Relaxed point defects in WN4Na6 (P42/nmc)

Each is one defect in a periodic cell, named by the atoms that it adds and removes. Nearby atoms may have rearranged, and its site needn't be the most stable one. Unless it was free, the lattice is the bulk crystal's, which may come from another functional.

One Na vacancy (N32Na47W8, net moment 0.5 μB), relaxed in r2SCAN:
87
Lattice="0 0 -11.4912 -7.4343 7.4343 -5.7456 14.8686 0 11.4912" pbc="T T T"
Na -5.882 5.918 -14.399
N -5.822 7.433 -12.499
Na -2.188 5.27 -11.447
N 0 1.588 -10.439
N 0 5.847 -10.439
N -3.77 5.344 -9.644
Na 0 3.717 -9.024
Na 1.555 1.54 -8.609
Na -1.555 5.894 -8.609
Na 1.555 5.894 -8.609
Na 3.733 0.044 -7.883
Na -3.733 7.391 -7.883
Na 3.733 7.391 -7.883
N -2.214 3.717 -7.644
N 2.214 3.717 -7.644
N 5.832 0.009 -6.739
N -5.832 7.425 -6.739
N 5.832 7.425 -6.739
Na 5.196 2.188 -5.769
Na -1.982 2.27 -5.775
Na 1.982 2.27 -5.775
Na -5.196 5.246 -5.769
Na -1.982 5.165 -5.775
Na 1.982 5.165 -5.775
Na 5.196 5.246 -5.769
W 7.434 0.013 -5.724
W 7.434 7.421 -5.724
Na 3.553 0.039 -5.027
Na -3.553 7.396 -5.027
Na 3.553 7.396 -5.027
N 7.434 1.631 -4.738
N 7.434 5.803 -4.738
N 0 1.43 -4.605
N 0 6.004 -4.605
N 3.657 2.119 -3.904
N -3.657 5.315 -3.904
N 3.657 5.315 -3.904
Na 0 3.717 -3.793
Na 7.434 3.717 -3.582
Na 5.882 1.516 -2.908
Na 8.987 1.516 -2.908
W -3.697 3.717 -2.887
W 3.697 3.717 -2.887
Na 5.882 5.918 -2.908
Na -1.521 1.551 -2.8
Na 1.521 1.551 -2.8
Na -1.521 5.884 -2.8
Na 1.521 5.884 -2.8
N 5.333 3.717 -1.925
N 9.536 3.717 -1.925
N -2.126 3.717 -1.819
N 2.126 3.717 -1.819
N 5.822 0.002 -1.007
N 9.047 0.002 -1.007
N 5.822 7.433 -1.007
Na 0 3.717 -0.66
Na 7.434 3.717 -0.735
Na 5.23 2.222 -0.05
Na 9.638 2.222 -0.05
Na 5.23 5.212 -0.05
Na 9.638 5.212 -0.05
W 7.434 0.066 0.004
Na 2.188 2.164 0.044
Na 12.68 2.164 0.044
Na 2.188 5.27 0.044
W 7.434 7.368 0.004
N 7.434 1.711 0.934
N 7.434 5.723 0.934
N 3.77 2.09 1.847
N 11.098 2.09 1.847
N 3.77 5.344 1.847
Na 7.434 3.717 2.163
Na 5.953 1.504 2.846
Na 8.916 1.504 2.846
W 3.789 3.717 2.841
W 11.08 3.717 2.841
Na 5.953 5.93 2.846
Na 8.916 5.93 2.846
Na 13.313 1.54 2.882
Na 11.136 0.044 3.608
N 5.393 3.717 3.851
N 9.476 3.717 3.851
N 9.037 0.009 4.752
Na 7.434 3.717 5.059
Na 9.673 2.188 5.722
Na 11.316 0.039 6.465
N 11.211 2.119 7.587
